Relaxed structures from a DFT study of EtOH adsorbed on bare Cu2O(111)

They can include metastable forms and reference structures, such as a clean host or a free molecule. Learned potentials proposed many of the starting structures, and made any amorphous part.

A slab (C2Cu64H6O33), relaxed in r2SCAN+rVV10 with the first 48 atoms held:
105
Lattice="11.9648 0 0 -5.9824 10.3618 0 0 0 30" pbc="T T F"
O 3.5 1.739 5
O 9.482 1.739 5
O 0.509 6.92 5
O 6.491 6.92 5
Cu -1.04 2.603 5.627
Cu 4.942 2.603 5.627
Cu -4.031 7.784 5.627
Cu 1.951 7.784 5.627
Cu 3.378 0.077 5.687
Cu 9.361 0.077 5.687
Cu 2.124 2.662 5.716
Cu 8.107 2.662 5.716
Cu 0.387 5.258 5.687
Cu 6.369 5.258 5.687
Cu -0.867 7.843 5.716
Cu 5.116 7.843 5.716
O 0.505 3.472 6.111
O 6.487 3.472 6.111
O -2.486 8.653 6.111
O 3.496 8.653 6.111
Cu -2.011 4.684 6.224
Cu 3.971 4.684 6.224
Cu -5.002 9.865 6.224
Cu 0.98 9.865 6.224
O -0.15 0.395 7.472
O 5.833 0.395 7.472
O -3.141 5.576 7.472
O 2.841 5.576 7.472
Cu 0.05 3.676 7.914
Cu 6.032 3.676 7.914
Cu -2.941 8.857 7.914
Cu 3.041 8.857 7.914
Cu 1.334 1.229 8.211
Cu 4.325 1.218 8.158
Cu 7.316 1.229 8.211
Cu 10.307 1.218 8.158
Cu -1.658 6.41 8.211
Cu 1.334 6.399 8.158
Cu 4.325 6.41 8.211
Cu 7.316 6.399 8.158
Cu 2.772 3.872 8.253
Cu 8.754 3.872 8.253
Cu -0.219 9.053 8.253
Cu 5.763 9.053 8.253
O 2.842 2.11 8.836
O 8.824 2.11 8.836
O -0.149 7.291 8.836
O 5.833 7.291 8.836
O 5.703 3.932 9.729
O -3.227 8.927 9.749
O 2.638 9.108 9.71
O -0.155 3.683 9.762
Cu 1.283 4.716 10.322
Cu 7.306 4.68 10.305
Cu -1.757 9.928 10.29
Cu 4.22 4.822 10.387
Cu -3.139 7.19 10.389
Cu 2.674 7.407 10.434
Cu 4.178 9.853 10.423
Cu 1.182 10.027 10.395
Cu -0.191 1.962 10.453
Cu 5.679 2.232 10.452
Cu -1.636 4.529 10.462
Cu -4.719 9.751 10.459
Cu 2.802 1.866 10.66
Cu 8.652 2.167 10.659
Cu -0.214 7.026 10.665
Cu 5.624 7.317 10.664
O -3.111 5.457 11.038
O 2.717 5.676 11.049
O 11.716 0.226 11.116
O 5.656 0.503 11.067
O 2.863 1.566 12.491
O 8.481 2.282 12.491
Cu 2.477 4.558 12.548
O -0.223 6.711 12.504
O 5.401 7.392 12.502
Cu -0.621 9.655 12.489
Cu 7.779 5.606 12.583
Cu 8.414 0.453 12.775
Cu 10.222 2.834 12.775
Cu 3.848 8.359 12.761
Cu 11.474 0.318 12.936
Cu 4.158 2.822 12.887
Cu 6.939 3.234 12.854
Cu 5.4 5.6 12.949
Cu 7.118 7.943 12.904
Cu 1.079 7.973 12.864
Cu -3.105 10.12 12.885
Cu 1.334 2.482 12.957
Cu -0.044 4.927 12.952
Cu -1.778 7.607 12.958
O 2.344 9.128 13.415
O -0.17 3.242 13.626
O 5.418 3.912 13.567
O -3.25 8.45 13.567
O 11.501 0.754 14.796
H -0.484 1.735 14.776
H 4.876 8.555 15.097
H 9.547 0.294 15.362
C 10.56 0.209 15.767
C 4.949 9.137 16.022
H 5.967 9.056 16.405
H 10.647 0.817 16.67
H 4.259 8.698 16.743

A slab (C2Cu64H6O33), relaxed in r2SCAN+rVV10 with the first 48 atoms held:
105
Lattice="11.9648 0 0 -5.9824 10.3618 0 0 0 30" pbc="T T F"
O 3.5 1.739 5
O 9.482 1.739 5
O 0.509 6.92 5
O 6.491 6.92 5
Cu -1.04 2.603 5.627
Cu 4.942 2.603 5.627
Cu -4.031 7.784 5.627
Cu 1.951 7.784 5.627
Cu 3.378 0.077 5.687
Cu 9.361 0.077 5.687
Cu 2.124 2.662 5.716
Cu 8.107 2.662 5.716
Cu 0.387 5.258 5.687
Cu 6.369 5.258 5.687
Cu -0.867 7.843 5.716
Cu 5.116 7.843 5.716
O 0.505 3.472 6.111
O 6.487 3.472 6.111
O -2.486 8.653 6.111
O 3.496 8.653 6.111
Cu -2.011 4.684 6.224
Cu 3.971 4.684 6.224
Cu -5.002 9.865 6.224
Cu 0.98 9.865 6.224
O -0.15 0.395 7.472
O 5.833 0.395 7.472
O -3.141 5.576 7.472
O 2.841 5.576 7.472
Cu 0.05 3.676 7.914
Cu 6.032 3.676 7.914
Cu -2.941 8.857 7.914
Cu 3.041 8.857 7.914
Cu 1.334 1.229 8.211
Cu 4.325 1.218 8.158
Cu 7.316 1.229 8.211
Cu 10.307 1.218 8.158
Cu -1.658 6.41 8.211
Cu 1.334 6.399 8.158
Cu 4.325 6.41 8.211
Cu 7.316 6.399 8.158
Cu 2.772 3.872 8.253
Cu 8.754 3.872 8.253
Cu -0.219 9.053 8.253
Cu 5.763 9.053 8.253
O 2.842 2.11 8.836
O 8.824 2.11 8.836
O -0.149 7.291 8.836
O 5.833 7.291 8.836
O 5.709 3.932 9.73
O -3.232 8.93 9.749
O 2.639 9.104 9.71
O -0.154 3.678 9.763
Cu 1.285 4.71 10.324
Cu 7.312 4.682 10.306
Cu -1.759 9.927 10.291
Cu 4.224 4.819 10.387
Cu -3.142 7.194 10.39
Cu 2.677 7.403 10.434
Cu 4.177 9.85 10.424
Cu 1.186 10.028 10.395
Cu -0.191 1.957 10.455
Cu 5.684 2.231 10.452
Cu -1.633 4.529 10.461
Cu -4.725 9.749 10.467
Cu 2.807 1.866 10.659
Cu 8.656 2.161 10.661
Cu -0.212 7.023 10.665
Cu 5.626 7.314 10.663
O -3.105 5.46 11.037
O 2.719 5.671 11.046
O 11.711 0.224 11.126
O 5.656 0.502 11.063
O 2.878 1.564 12.488
O 8.494 2.272 12.493
Cu 2.493 4.556 12.549
O -0.22 6.702 12.503
O 5.418 7.38 12.502
Cu -0.597 9.645 12.482
Cu 7.796 5.582 12.592
Cu 8.436 0.441 12.781
Cu 10.231 2.834 12.779
Cu 3.864 8.342 12.773
Cu 11.398 0.328 12.938
Cu 1.346 2.478 12.946
Cu 4.173 2.818 12.887
Cu 6.953 3.221 12.863
Cu 7.141 7.931 12.884
Cu 1.089 7.958 12.859
Cu -3.086 10.117 12.876
Cu -0.033 4.921 12.952
Cu 5.416 5.59 12.951
Cu -1.769 7.606 12.963
O 2.354 9.111 13.404
O -0.154 3.235 13.625
O 5.433 3.903 13.575
O -3.24 8.454 13.572
O 11.362 0.788 14.802
H -0.391 1.747 14.758
H 5.755 8.517 15.023
H 1.277 0.106 15.401
C 0.246 0.111 15.772
C 5.707 9.076 15.962
H 4.67 9.09 16.301
H 0.199 0.69 16.697
H 6.318 8.549 16.695

A slab (C2Cu64H6O33), relaxed in r2SCAN+rVV10 with the first 48 atoms held:
105
Lattice="11.9648 0 0 -5.9824 10.3618 0 0 0 30" pbc="T T F"
O 3.5 1.739 5
O 9.482 1.739 5
O 0.509 6.92 5
O 6.491 6.92 5
Cu -1.04 2.603 5.627
Cu 4.942 2.603 5.627
Cu -4.031 7.784 5.627
Cu 1.951 7.784 5.627
Cu 3.378 0.077 5.687
Cu 9.361 0.077 5.687
Cu 2.124 2.662 5.716
Cu 8.107 2.662 5.716
Cu 0.387 5.258 5.687
Cu 6.369 5.258 5.687
Cu -0.867 7.843 5.716
Cu 5.116 7.843 5.716
O 0.505 3.472 6.111
O 6.487 3.472 6.111
O -2.486 8.653 6.111
O 3.496 8.653 6.111
Cu -2.011 4.684 6.224
Cu 3.971 4.684 6.224
Cu -5.002 9.865 6.224
Cu 0.98 9.865 6.224
O -0.15 0.395 7.472
O 5.833 0.395 7.472
O -3.141 5.576 7.472
O 2.841 5.576 7.472
Cu 0.05 3.676 7.914
Cu 6.032 3.676 7.914
Cu -2.941 8.857 7.914
Cu 3.041 8.857 7.914
Cu 1.334 1.229 8.211
Cu 4.325 1.218 8.158
Cu 7.316 1.229 8.211
Cu 10.307 1.218 8.158
Cu -1.658 6.41 8.211
Cu 1.334 6.399 8.158
Cu 4.325 6.41 8.211
Cu 7.316 6.399 8.158
Cu 2.772 3.872 8.253
Cu 8.754 3.872 8.253
Cu -0.219 9.053 8.253
Cu 5.763 9.053 8.253
O 2.842 2.11 8.836
O 8.824 2.11 8.836
O -0.149 7.291 8.836
O 5.833 7.291 8.836
O 5.705 3.929 9.729
O -3.237 8.928 9.748
O 2.647 9.102 9.713
O -0.153 3.682 9.762
Cu 1.286 4.715 10.32
Cu 7.307 4.681 10.304
Cu -1.762 9.925 10.285
Cu 5.681 2.227 10.449
Cu 4.222 4.819 10.387
Cu -3.143 7.191 10.387
Cu 2.68 7.4 10.436
Cu 4.183 9.853 10.426
Cu 1.188 10.021 10.392
Cu -0.191 1.963 10.458
Cu -1.635 4.527 10.463
Cu -4.727 9.749 10.471
Cu 2.798 1.859 10.66
Cu 8.65 2.166 10.657
Cu -0.204 7.026 10.665
Cu 5.628 7.314 10.665
O -3.109 5.458 11.036
O 11.714 0.231 11.132
O 5.658 0.495 11.056
O 2.72 5.671 11.053
O 2.86 1.546 12.49
O 8.485 2.27 12.488
Cu 2.483 4.537 12.541
O -0.201 6.7 12.503
O 5.413 7.373 12.505
Cu -0.603 9.633 12.47
Cu 7.788 5.578 12.59
Cu 8.43 0.43 12.749
Cu 10.231 2.846 12.746
Cu 6.938 3.215 12.848
Cu 3.873 8.343 12.796
Cu 11.32 0.334 12.931
Cu 4.158 2.798 12.885
Cu 5.407 5.58 12.95
Cu 7.13 7.918 12.903
Cu 1.101 7.959 12.87
Cu -3.089 10.099 12.875
Cu 1.335 2.466 12.962
Cu -0.03 4.917 12.954
Cu -1.76 7.59 12.953
O 2.362 9.114 13.429
O -0.165 3.233 13.625
O 5.418 3.89 13.565
O -3.235 8.429 13.556
O 11.325 0.754 14.798
H -0.494 1.723 14.81
H 8.777 1.722 15.101
H 3.845 9.847 15.371
C 10.315 0.371 15.779
C 9.328 1.485 16.015
H 9.829 2.391 16.365
H 10.849 0.103 16.693
H 8.607 1.183 16.777

A slab (C2Cu64H6O33), relaxed in r2SCAN+rVV10 with the first 48 atoms held:
105
Lattice="11.9648 0 0 -5.9824 10.3618 0 0 0 30" pbc="T T F"
O 3.5 1.739 5
O 9.482 1.739 5
O 0.509 6.92 5
O 6.491 6.92 5
Cu -1.04 2.603 5.627
Cu 4.942 2.603 5.627
Cu -4.031 7.784 5.627
Cu 1.951 7.784 5.627
Cu 3.378 0.077 5.687
Cu 9.361 0.077 5.687
Cu 2.124 2.662 5.716
Cu 8.107 2.662 5.716
Cu 0.387 5.258 5.687
Cu 6.369 5.258 5.687
Cu -0.867 7.843 5.716
Cu 5.116 7.843 5.716
O 0.505 3.472 6.111
O 6.487 3.472 6.111
O -2.486 8.653 6.111
O 3.496 8.653 6.111
Cu -2.011 4.684 6.224
Cu 3.971 4.684 6.224
Cu -5.002 9.865 6.224
Cu 0.98 9.865 6.224
O -0.15 0.395 7.472
O 5.833 0.395 7.472
O -3.141 5.576 7.472
O 2.841 5.576 7.472
Cu 0.05 3.676 7.914
Cu 6.032 3.676 7.914
Cu -2.941 8.857 7.914
Cu 3.041 8.857 7.914
Cu 1.334 1.229 8.211
Cu 4.325 1.218 8.158
Cu 7.316 1.229 8.211
Cu 10.307 1.218 8.158
Cu -1.658 6.41 8.211
Cu 1.334 6.399 8.158
Cu 4.325 6.41 8.211
Cu 7.316 6.399 8.158
Cu 2.772 3.872 8.253
Cu 8.754 3.872 8.253
Cu -0.219 9.053 8.253
Cu 5.763 9.053 8.253
O 2.842 2.11 8.836
O 8.824 2.11 8.836
O -0.149 7.291 8.836
O 5.833 7.291 8.836
O -0.197 3.686 9.75
O 5.719 3.904 9.735
O -3.264 8.923 9.742
O 2.697 9.089 9.728
Cu 1.252 4.713 10.293
Cu 7.31 4.687 10.303
Cu -1.775 9.9 10.278
Cu 5.689 2.193 10.434
Cu 4.224 4.786 10.374
Cu -3.176 7.194 10.398
Cu 2.708 7.371 10.424
Cu 1.213 9.988 10.383
Cu -0.201 1.976 10.467
Cu -1.667 4.545 10.46
Cu -4.744 9.747 10.488
Cu 4.229 9.849 10.454
Cu 2.775 1.835 10.661
Cu 8.645 2.136 10.659
Cu -0.173 7.046 10.668
Cu 5.645 7.233 10.661
O 5.665 0.454 11.025
O 2.714 5.633 11.027
O -3.126 5.473 11.072
O 11.737 0.265 11.193
Cu 2.492 4.404 12.449
O 2.8 1.434 12.482
O 8.459 2.186 12.491
O -0.138 6.717 12.501
O 5.445 7.171 12.499
Cu -0.566 9.604 12.454
Cu 7.796 5.362 12.649
Cu 8.385 0.352 12.748
Cu 3.89 8.152 12.699
Cu 10.198 2.739 12.813
Cu 1.284 2.384 12.94
Cu 4.111 2.652 12.922
Cu 6.901 3.067 12.916
Cu -0.025 4.908 12.873
Cu 7.158 7.754 12.877
Cu 1.164 7.95 12.927
Cu -3.086 9.987 12.85
Cu 11.195 0.151 12.953
Cu 5.403 5.386 12.964
Cu -1.715 7.558 12.958
O -0.18 3.235 13.532
O 2.491 9.044 13.483
O 5.374 3.716 13.633
O -3.232 8.322 13.551
H 3.791 9.722 14.65
O 4.633 10.223 14.762
H 1.315 0.069 14.943
H 5.73 8.55 15.353
C 5.5 9.556 15.722
C 0.761 0.022 15.887
H 0.515 1.037 16.2
H -4.564 9.927 16.627
H 4.94 9.476 16.657

A slab (C2Cu64H6O33), relaxed in r2SCAN+rVV10 with the first 48 atoms held:
105
Lattice="11.9648 0 0 -5.9824 10.3618 0 0 0 30" pbc="T T F"
O 3.5 1.739 5
O 9.482 1.739 5
O 0.509 6.92 5
O 6.491 6.92 5
Cu -1.04 2.603 5.627
Cu 4.942 2.603 5.627
Cu -4.031 7.784 5.627
Cu 1.951 7.784 5.627
Cu 3.378 0.077 5.687
Cu 9.361 0.077 5.687
Cu 2.124 2.662 5.716
Cu 8.107 2.662 5.716
Cu 0.387 5.258 5.687
Cu 6.369 5.258 5.687
Cu -0.867 7.843 5.716
Cu 5.116 7.843 5.716
O 0.505 3.472 6.111
O 6.487 3.472 6.111
O -2.486 8.653 6.111
O 3.496 8.653 6.111
Cu -2.011 4.684 6.224
Cu 3.971 4.684 6.224
Cu -5.002 9.865 6.224
Cu 0.98 9.865 6.224
O -0.15 0.395 7.472
O 5.833 0.395 7.472
O -3.141 5.576 7.472
O 2.841 5.576 7.472
Cu 0.05 3.676 7.914
Cu 6.032 3.676 7.914
Cu -2.941 8.857 7.914
Cu 3.041 8.857 7.914
Cu 1.334 1.229 8.211
Cu 4.325 1.218 8.158
Cu 7.316 1.229 8.211
Cu 10.307 1.218 8.158
Cu -1.658 6.41 8.211
Cu 1.334 6.399 8.158
Cu 4.325 6.41 8.211
Cu 7.316 6.399 8.158
Cu 2.772 3.872 8.253
Cu 8.754 3.872 8.253
Cu -0.219 9.053 8.253
Cu 5.763 9.053 8.253
O 2.842 2.11 8.836
O 8.824 2.11 8.836
O -0.149 7.291 8.836
O 5.833 7.291 8.836
O 5.703 3.931 9.729
O -3.225 8.925 9.749
O 2.638 9.105 9.711
O -0.155 3.684 9.762
Cu 1.284 4.716 10.321
Cu 7.306 4.68 10.305
Cu -1.756 9.928 10.29
Cu 4.22 4.821 10.387
Cu -3.139 7.189 10.39
Cu 2.675 7.404 10.435
Cu 4.178 9.851 10.422
Cu 1.183 10.026 10.395
Cu -0.191 1.962 10.451
Cu 5.679 2.231 10.452
Cu -1.637 4.529 10.462
Cu -4.718 9.749 10.457
Cu 2.802 1.865 10.66
Cu 8.653 2.165 10.659
Cu -0.212 7.025 10.665
Cu 5.626 7.313 10.664
O -3.112 5.456 11.038
O 11.717 0.225 11.112
O 5.657 0.502 11.067
O 2.718 5.674 11.051
O 2.863 1.559 12.49
O 8.481 2.277 12.491
Cu 2.477 4.549 12.545
O -0.217 6.705 12.504
O 5.407 7.385 12.503
Cu -0.617 9.647 12.485
Cu 7.783 5.594 12.588
Cu 8.418 0.448 12.774
Cu 10.222 2.829 12.777
Cu 3.855 8.354 12.76
Cu 11.473 0.312 12.931
Cu 4.158 2.814 12.888
Cu 6.939 3.227 12.855
Cu 5.404 5.593 12.949
Cu 7.125 7.935 12.902
Cu 1.085 7.968 12.864
Cu -3.101 10.113 12.885
Cu 1.333 2.475 12.959
Cu -0.042 4.92 12.952
Cu -1.772 7.601 12.958
O 2.35 9.122 13.415
O -0.17 3.235 13.626
O 5.417 3.905 13.569
O -3.244 8.444 13.567
O 11.501 0.737 14.792
H -0.491 1.718 14.783
H 4.927 8.524 15.092
H 9.557 0.234 15.355
C 10.571 0.172 15.762
C 4.989 9.107 16.017
H 6.009 9.048 16.399
H 10.643 0.782 16.665
H 4.308 8.655 16.738

A slab (C2Cu64H6O33), relaxed in r2SCAN+rVV10 with the first 48 atoms held:
105
Lattice="11.9648 0 0 -5.9824 10.3618 0 0 0 30" pbc="T T F"
O 3.5 1.739 5
O 9.482 1.739 5
O 0.509 6.92 5
O 6.491 6.92 5
Cu -1.04 2.603 5.627
Cu 4.942 2.603 5.627
Cu -4.031 7.784 5.627
Cu 1.951 7.784 5.627
Cu 3.378 0.077 5.687
Cu 9.361 0.077 5.687
Cu 2.124 2.662 5.716
Cu 8.107 2.662 5.716
Cu 0.387 5.258 5.687
Cu 6.369 5.258 5.687
Cu -0.867 7.843 5.716
Cu 5.116 7.843 5.716
O 0.505 3.472 6.111
O 6.487 3.472 6.111
O -2.486 8.653 6.111
O 3.496 8.653 6.111
Cu -2.011 4.684 6.224
Cu 3.971 4.684 6.224
Cu -5.002 9.865 6.224
Cu 0.98 9.865 6.224
O -0.15 0.395 7.472
O 5.833 0.395 7.472
O -3.141 5.576 7.472
O 2.841 5.576 7.472
Cu 0.05 3.676 7.914
Cu 6.032 3.676 7.914
Cu -2.941 8.857 7.914
Cu 3.041 8.857 7.914
Cu 1.334 1.229 8.211
Cu 4.325 1.218 8.158
Cu 7.316 1.229 8.211
Cu 10.307 1.218 8.158
Cu -1.658 6.41 8.211
Cu 1.334 6.399 8.158
Cu 4.325 6.41 8.211
Cu 7.316 6.399 8.158
Cu 2.772 3.872 8.253
Cu 8.754 3.872 8.253
Cu -0.219 9.053 8.253
Cu 5.763 9.053 8.253
O 2.842 2.11 8.836
O 8.824 2.11 8.836
O -0.149 7.291 8.836
O 5.833 7.291 8.836
O -0.197 3.686 9.75
O 5.718 3.904 9.735
O -3.264 8.923 9.742
O 2.697 9.089 9.728
Cu 1.253 4.713 10.294
Cu 7.31 4.687 10.302
Cu -1.775 9.899 10.278
Cu 5.688 2.193 10.434
Cu 4.224 4.786 10.374
Cu -3.175 7.193 10.398
Cu 2.708 7.372 10.424
Cu 1.213 9.988 10.383
Cu -0.2 1.975 10.467
Cu -1.666 4.544 10.46
Cu -4.743 9.746 10.488
Cu 4.23 9.848 10.454
Cu 2.775 1.835 10.661
Cu 8.645 2.136 10.659
Cu -0.174 7.046 10.668
Cu 5.645 7.234 10.662
O 5.665 0.454 11.025
O 2.713 5.633 11.027
O -3.126 5.473 11.071
O 11.737 0.264 11.194
O 2.801 1.435 12.482
O 8.458 2.186 12.491
Cu 2.492 4.406 12.45
O -0.138 6.717 12.501
O 5.444 7.172 12.499
Cu -0.566 9.604 12.454
Cu 7.796 5.364 12.648
Cu 8.384 0.352 12.747
Cu 3.89 8.153 12.7
Cu 10.197 2.739 12.812
Cu -3.086 9.988 12.85
Cu 1.284 2.385 12.938
Cu 4.112 2.653 12.922
Cu 6.901 3.069 12.916
Cu -0.026 4.908 12.873
Cu 7.157 7.755 12.878
Cu 1.163 7.949 12.928
Cu 11.192 0.152 12.953
Cu 5.403 5.388 12.964
Cu -1.715 7.559 12.958
O -0.18 3.235 13.532
O 2.489 9.045 13.484
O 5.374 3.717 13.633
O -3.233 8.323 13.551
H 3.787 9.725 14.653
O 4.625 10.232 14.761
H 1.308 0.081 14.934
H 5.723 8.573 15.387
C 5.493 9.587 15.735
C 0.755 0.056 15.879
H 0.508 1.079 16.168
H -4.57 9.979 16.63
H 4.935 9.527 16.672

A slab (C2Cu64H6O33), relaxed in r2SCAN+rVV10 with the first 48 atoms held:
105
Lattice="11.9648 0 0 -5.9824 10.3618 0 0 0 30" pbc="T T F"
O 3.5 1.739 5
O 9.482 1.739 5
O 0.509 6.92 5
O 6.491 6.92 5
Cu -1.04 2.603 5.627
Cu 4.942 2.603 5.627
Cu -4.031 7.784 5.627
Cu 1.951 7.784 5.627
Cu 3.378 0.077 5.687
Cu 9.361 0.077 5.687
Cu 2.124 2.662 5.716
Cu 8.107 2.662 5.716
Cu 0.387 5.258 5.687
Cu 6.369 5.258 5.687
Cu -0.867 7.843 5.716
Cu 5.116 7.843 5.716
O 0.505 3.472 6.111
O 6.487 3.472 6.111
O -2.486 8.653 6.111
O 3.496 8.653 6.111
Cu -2.011 4.684 6.224
Cu 3.971 4.684 6.224
Cu -5.002 9.865 6.224
Cu 0.98 9.865 6.224
O -0.15 0.395 7.472
O 5.833 0.395 7.472
O -3.141 5.576 7.472
O 2.841 5.576 7.472
Cu 0.05 3.676 7.914
Cu 6.032 3.676 7.914
Cu -2.941 8.857 7.914
Cu 3.041 8.857 7.914
Cu 1.334 1.229 8.211
Cu 4.325 1.218 8.158
Cu 7.316 1.229 8.211
Cu 10.307 1.218 8.158
Cu -1.658 6.41 8.211
Cu 1.334 6.399 8.158
Cu 4.325 6.41 8.211
Cu 7.316 6.399 8.158
Cu 2.772 3.872 8.253
Cu 8.754 3.872 8.253
Cu -0.219 9.053 8.253
Cu 5.763 9.053 8.253
O 2.842 2.11 8.836
O 8.824 2.11 8.836
O -0.149 7.291 8.836
O 5.833 7.291 8.836
O 5.714 3.903 9.734
O -3.251 8.92 9.744
O 2.688 9.094 9.726
O -0.195 3.695 9.751
Cu 1.253 4.719 10.301
Cu 7.306 4.683 10.303
Cu -1.765 9.901 10.281
Cu 5.686 2.194 10.438
Cu 4.221 4.79 10.373
Cu -3.168 7.19 10.401
Cu 2.7 7.379 10.426
Cu 4.224 9.852 10.444
Cu 1.209 9.992 10.393
Cu -0.199 1.982 10.459
Cu -1.666 4.548 10.462
Cu -4.734 9.747 10.474
Cu 2.774 1.831 10.659
Cu 8.65 2.143 10.659
Cu -0.183 7.057 10.669
Cu 5.637 7.233 10.661
O 5.666 0.459 11.041
O 2.713 5.641 11.029
O -3.131 5.469 11.073
O 11.741 0.264 11.166
O 2.791 1.445 12.482
O 8.471 2.209 12.491
Cu 2.499 4.427 12.463
O -0.157 6.748 12.506
O 5.418 7.181 12.496
Cu -0.609 9.633 12.481
Cu 7.773 5.403 12.64
Cu 3.869 8.164 12.714
Cu 8.403 0.379 12.757
Cu 10.211 2.756 12.804
Cu 11.258 0.108 12.935
Cu 1.279 2.404 12.931
Cu 4.106 2.66 12.923
Cu 6.905 3.087 12.905
Cu -0.029 4.939 12.876
Cu 7.122 7.776 12.897
Cu 1.146 7.985 12.926
Cu -3.126 10.004 12.882
Cu 5.383 5.397 12.963
Cu -1.742 7.579 12.963
O -0.177 3.264 13.54
O 2.478 9.073 13.488
O 5.373 3.723 13.626
O -3.262 8.335 13.564
H 3.833 9.811 14.692
O 4.768 10.104 14.742
H 0.996 1.148 15.164
H 10.555 1.661 15.535
C 10.973 0.692 15.824
C 0.49 0.782 16.063
H -5.077 10.17 16.325
H 10.443 0.309 16.699
H 0.695 1.488 16.867

A slab (C2Cu64H6O33), relaxed in r2SCAN+rVV10 with the first 48 atoms held:
105
Lattice="11.9648 0 0 -5.9824 10.3618 0 0 0 30" pbc="T T F"
O 3.5 1.739 5
O 9.482 1.739 5
O 0.509 6.92 5
O 6.491 6.92 5
Cu -1.04 2.603 5.627
Cu 4.942 2.603 5.627
Cu -4.031 7.784 5.627
Cu 1.951 7.784 5.627
Cu 3.378 0.077 5.687
Cu 9.361 0.077 5.687
Cu 2.124 2.662 5.716
Cu 8.107 2.662 5.716
Cu 0.387 5.258 5.687
Cu 6.369 5.258 5.687
Cu -0.867 7.843 5.716
Cu 5.116 7.843 5.716
O 0.505 3.472 6.111
O 6.487 3.472 6.111
O -2.486 8.653 6.111
O 3.496 8.653 6.111
Cu -2.011 4.684 6.224
Cu 3.971 4.684 6.224
Cu -5.002 9.865 6.224
Cu 0.98 9.865 6.224
O -0.15 0.395 7.472
O 5.833 0.395 7.472
O -3.141 5.576 7.472
O 2.841 5.576 7.472
Cu 0.05 3.676 7.914
Cu 6.032 3.676 7.914
Cu -2.941 8.857 7.914
Cu 3.041 8.857 7.914
Cu 1.334 1.229 8.211
Cu 4.325 1.218 8.158
Cu 7.316 1.229 8.211
Cu 10.307 1.218 8.158
Cu -1.658 6.41 8.211
Cu 1.334 6.399 8.158
Cu 4.325 6.41 8.211
Cu 7.316 6.399 8.158
Cu 2.772 3.872 8.253
Cu 8.754 3.872 8.253
Cu -0.219 9.053 8.253
Cu 5.763 9.053 8.253
O 2.842 2.11 8.836
O 8.824 2.11 8.836
O -0.149 7.291 8.836
O 5.833 7.291 8.836
O 5.66 3.926 9.722
O 2.665 9.117 9.719
O -0.195 3.721 9.752
O -3.207 8.905 9.751
Cu 1.254 4.749 10.297
Cu 7.269 4.666 10.291
Cu -1.745 9.924 10.289
Cu 4.255 9.865 10.328
Cu -0.161 1.99 10.41
Cu 5.649 2.225 10.45
Cu 4.187 4.832 10.388
Cu -3.15 7.169 10.396
Cu 2.657 7.415 10.444
Cu 1.19 10.016 10.39
Cu -1.683 4.55 10.456
Cu -4.694 9.741 10.457
Cu 2.777 1.86 10.661
Cu 8.572 2.178 10.658
Cu -0.239 7.04 10.664
Cu 5.573 7.347 10.662
O 11.77 0.269 11.079
O 5.671 0.495 11.071
O 8.798 5.441 11.062
O 2.689 5.686 11.066
O 2.784 1.55 12.494
O 8.321 2.305 12.493
Cu 2.35 4.52 12.516
O -0.265 6.733 12.501
O 5.288 7.47 12.497
Cu -0.687 9.696 12.52
Cu 7.65 5.631 12.551
Cu 10.724 0.38 12.661
Cu 8.287 0.499 12.896
Cu 1.228 2.441 12.935
Cu 4.052 2.828 12.897
Cu 10.068 2.776 12.858
Cu 6.792 3.275 12.867
Cu -0.151 4.93 12.884
Cu 5.282 5.675 12.941
Cu -1.829 7.621 12.938
Cu 1.014 8.006 12.886
Cu 7.028 7.96 12.885
Cu 3.747 8.423 12.852
Cu -3.159 10.109 12.889
O -0.286 3.245 13.542
O 5.271 3.982 13.548
O -3.323 8.429 13.537
O 2.237 9.169 13.513
H 11.276 0.134 14.383
H 0.125 2.22 15.122
C 11.586 0.374 15.455
O 0.555 1.42 15.471
H -4.827 9.232 15.502
H 10.654 0.649 15.962
H 5.523 8.653 15.965
C 6.22 9.49 16.036
H -5.498 9.651 17.087
